Relaxed structures: Fm-3m BaF2(110) on C2221 BaNb2O6(010)

3 cells of BaF2(110) on 1 of BaNb2O6(010), with [1-1-2] along [100]; the film is strained by +2.8% and −3.5% in the plane and +0.4% along its normal. The learned potential PET-MAD placed the film on the substrate, for up to three pairs of terminations. DFT then relaxed up to 6 Å on each side of the interface, with the rest of the substrate held and the rest of the film rigid, and the same atoms of each slab alone.

The interface (39 Ba, 54 F, 24 Nb and 72 O atoms), relaxed in r2SCAN+rVV10:
189
Lattice="7.7481 0 0 0 10.291 0 0 0 51.2" pbc="T T F"
O 2.145 5.665 6.875
O 5.612 9.771 6.867
O 6.029 2.461 8.034
O 1.72 2.679 8.038
Ba 3.873 7.713 8.044
O 0.125 0.293 8.276
Nb 5.693 0.52 8.289
Nb 2.049 4.622 8.295
O 7.624 4.846 8.275
O 3.744 0.775 8.4
O 4.002 4.357 8.417
Ba 0.001 7.717 8.737
Nb 1.81 0.953 8.792
Nb 5.935 4.185 8.793
O 5.578 6.231 9.439
O 2.163 6.31 9.428
O 5.583 9.124 9.425
O 2.17 9.202 9.44
O 5.97 1.124 10.552
O 1.719 1.225 10.612
O 6.029 3.915 10.612
O 1.778 4.018 10.556
O 7.736 6.285 11.133
O 0.013 9.147 11.136
Nb 2.041 5.707 11.309
Nb 5.713 9.727 11.307
Nb 5.865 6.056 11.359
Nb 1.888 9.38 11.361
O 3.888 5.453 11.607
O 3.862 9.976 11.606
Ba 3.875 2.573 11.7
O 2.237 7.697 12.101
O 5.515 7.737 12.103
Ba 0.002 2.572 12.19
O 1.502 0 13.076
O 6.291 0 13.076
O 1.457 5.146 13.076
O 6.247 5.146 13.076
O 2.228 2.57 14.045
O 5.52 2.576 14.045
Ba 0 7.718 13.962
O 3.87 0.347 14.534
O 3.878 4.798 14.534
Ba 3.874 7.718 14.644
Nb 5.663 0.748 14.769
Nb 1.812 0.793 14.825
Nb 2.086 4.397 14.769
Nb 5.936 4.353 14.825
O 0.008 1.198 15.032
O 7.74 3.948 15.032
O 1.688 6.265 15.534
O 6.06 9.172 15.534
O 6.064 6.263 15.563
O 1.685 9.174 15.563
O 2.186 1.119 16.737
O 5.559 1.117 16.708
O 2.19 4.028 16.708
O 5.562 4.026 16.737
O 3.866 6.343 17.239
O 3.882 9.093 17.239
Nb 2.062 5.938 17.446
Nb 5.686 9.498 17.446
Nb 5.96 5.894 17.501
Nb 1.788 9.543 17.501
Ba 0 2.573 17.627
O 0.004 5.493 17.737
O 7.744 9.944 17.737
O 1.646 7.715 18.226
O 6.102 7.721 18.226
Ba 3.874 2.573 18.309
O 2.417 0 19.195
O 5.376 0 19.195
O 2.373 5.146 19.195
O 5.331 5.146 19.195
O 6.131 2.564 20.125
Ba 3.869 7.777 20.093
O 1.674 2.616 20.252
O 0.018 0.356 20.634
O 0.035 4.841 20.646
Ba 0.035 7.807 20.589
Nb 6.01 4.3 20.821
Nb 1.818 0.862 20.908
Nb 5.742 0.641 20.979
Nb 2.081 4.568 21.04
O 3.916 1.162 21.136
O 3.894 4.059 21.174
O 5.653 6.381 21.614
O 2.142 9.1 21.695
O 5.658 9.165 21.664
O 2.107 6.275 21.817
O 1.725 1.095 22.812
O 6.091 1.143 22.849
O 6.083 4.054 22.753
O 1.718 4.01 22.958
Nb 5.727 5.992 23.413
Ba 3.925 2.589 23.471
Nb 1.974 9.38 23.546
O 0.087 9.311 23.663
Nb 5.777 9.65 23.847
O 3.884 9.887 23.796
O 4.069 5.462 24.031
Nb 1.792 5.667 24.081
O 7.616 5.76 24.102
O 5.709 7.711 24.232
O 2.134 7.605 24.314
Ba 7.625 2.471 24.434
F 1.898 0.236 25.361
O 6.08 0.25 25.374
O 2.008 4.731 25.613
F 5.281 3.27 25.789
Ba 0.057 9.19 26.83
F 0.353 1.823 26.927
Ba 5.401 5.82 26.944
Ba 2.859 2.491 27.012
F 0.082 6.675 27.076
F 5.397 8.312 27.145
F 4.007 4.191 28.367
F 1.638 8.567 28.909
F 4.088 1.458 28.961
Ba 6.632 2.426 29.006
F 6.772 4.992 29.037
Ba 1.601 5.816 28.977
F 1.444 3.2 29.064
F 4.088 6.715 29.09
F 6.731 10.112 29.06
Ba 4.205 9.216 29.153
F 0.295 6.643 31.144
F 0.237 1.607 31.172
Ba 2.833 2.44 31.197
F 5.402 3.164 31.226
F 2.841 5.039 31.246
Ba 5.421 5.781 31.187
F 5.484 8.421 31.249
Ba 0.297 9.265 31.205
F 2.833 10.098 31.252
F 4.154 1.581 33.399
Ba 6.725 2.398 33.4
F 1.549 3.217 33.4
F 6.736 5.011 33.399
Ba 1.56 5.829 33.4
F 4.132 6.647 33.4
F 1.571 8.442 33.399
Ba 4.142 9.259 33.4
F 6.715 10.078 33.4
F 0.28 1.581 35.584
Ba 2.851 2.398 35.585
F 5.423 3.217 35.585
F 2.862 5.011 35.584
Ba 5.434 5.829 35.585
F 0.258 6.647 35.585
F 5.445 8.442 35.584
Ba 0.268 9.259 35.585
F 2.841 10.078 35.585
F 4.154 1.581 37.77
Ba 6.725 2.398 37.77
F 1.549 3.217 37.77
F 6.736 5.011 37.77
Ba 1.56 5.829 37.77
F 4.132 6.647 37.77
F 1.571 8.442 37.77
Ba 4.142 9.259 37.77
F 6.715 10.078 37.77
Ba 2.85 2.396 39.943
Ba 5.433 5.827 39.943
Ba 0.268 9.257 39.943
F 0.277 1.59 39.976
F 5.431 3.206 39.977
F 2.86 5.02 39.976
F 0.266 6.636 39.977
F 5.443 8.451 39.976
F 2.849 10.066 39.977
F 4.141 1.587 42.143
F 1.565 3.209 42.145
F 6.724 5.017 42.143
F 4.148 6.64 42.145
F 1.559 8.447 42.143
F 6.731 10.07 42.145
Ba 6.725 2.396 42.229
Ba 1.559 5.826 42.229
Ba 4.142 9.257 42.229
Ba 2.853 2.394 44.212
Ba 5.436 5.824 44.212
Ba 0.271 9.255 44.212
F 0.392 1.536 44.298
F 5.32 3.252 44.303
F 2.975 4.966 44.298
F 0.155 6.682 44.303
F 5.557 8.397 44.298
F 2.738 10.113 44.303

The strained slab of Fm-3m BaF2(110) alone (27 Ba and 54 F atoms), relaxed in r2SCAN+rVV10:
81
Lattice="7.7481 0 0 0 10.291 0 0 0 30.72" pbc="T T F"
F 0.395 1.542 6.647
F 5.323 3.258 6.643
F 2.978 4.973 6.647
F 0.157 6.688 6.643
F 5.56 8.403 6.647
F 2.74 10.118 6.643
Ba 2.856 2.4 6.732
Ba 5.439 5.83 6.732
Ba 0.274 9.261 6.732
Ba 6.728 2.402 8.717
Ba 1.562 5.832 8.717
Ba 4.145 9.263 8.717
F 4.144 1.593 8.802
F 1.569 3.215 8.8
F 6.727 5.023 8.802
F 4.151 6.645 8.8
F 1.562 8.453 8.802
F 6.734 10.076 8.8
F 0.279 1.597 10.969
Ba 2.853 2.402 11.001
F 5.434 3.212 10.969
F 2.862 5.027 10.969
Ba 5.435 5.833 11.001
F 0.268 6.642 10.969
F 5.444 8.457 10.969
Ba 0.27 9.263 11.001
F 2.851 10.073 10.969
F 4.157 1.587 13.174
Ba 6.728 2.404 13.175
F 1.552 3.223 13.175
F 6.739 5.017 13.174
Ba 1.562 5.834 13.175
F 4.135 6.653 13.175
F 1.574 8.448 13.174
Ba 4.145 9.265 13.175
F 6.718 10.083 13.175
F 0.282 1.587 15.359
Ba 2.854 2.404 15.36
F 5.426 3.223 15.36
F 2.865 5.017 15.359
Ba 5.436 5.834 15.36
F 0.261 6.653 15.36
F 5.448 8.448 15.359
Ba 0.271 9.265 15.36
F 2.844 10.083 15.36
F 4.157 1.587 17.545
Ba 6.728 2.404 17.545
F 1.552 3.223 17.545
F 6.739 5.017 17.545
Ba 1.562 5.834 17.545
F 4.135 6.653 17.545
F 1.574 8.448 17.545
Ba 4.145 9.265 17.545
F 6.718 10.083 17.545
Ba 2.853 2.402 19.718
Ba 5.436 5.833 19.718
Ba 0.271 9.263 19.718
F 0.28 1.596 19.751
F 5.434 3.212 19.752
F 2.863 5.026 19.751
F 0.269 6.642 19.752
F 5.446 8.457 19.751
F 2.852 10.072 19.752
F 4.144 1.593 21.918
F 1.569 3.215 21.92
F 6.727 5.023 21.918
F 4.151 6.646 21.92
F 1.562 8.453 21.918
F 6.734 10.076 21.92
Ba 6.728 2.402 22.003
Ba 1.562 5.832 22.003
Ba 4.145 9.262 22.003
Ba 2.856 2.4 23.987
Ba 5.439 5.83 23.987
Ba 0.274 9.261 23.987
F 0.395 1.542 24.073
F 5.323 3.258 24.078
F 2.978 4.972 24.073
F 0.158 6.688 24.078
F 5.56 8.403 24.073
F 2.741 10.118 24.078
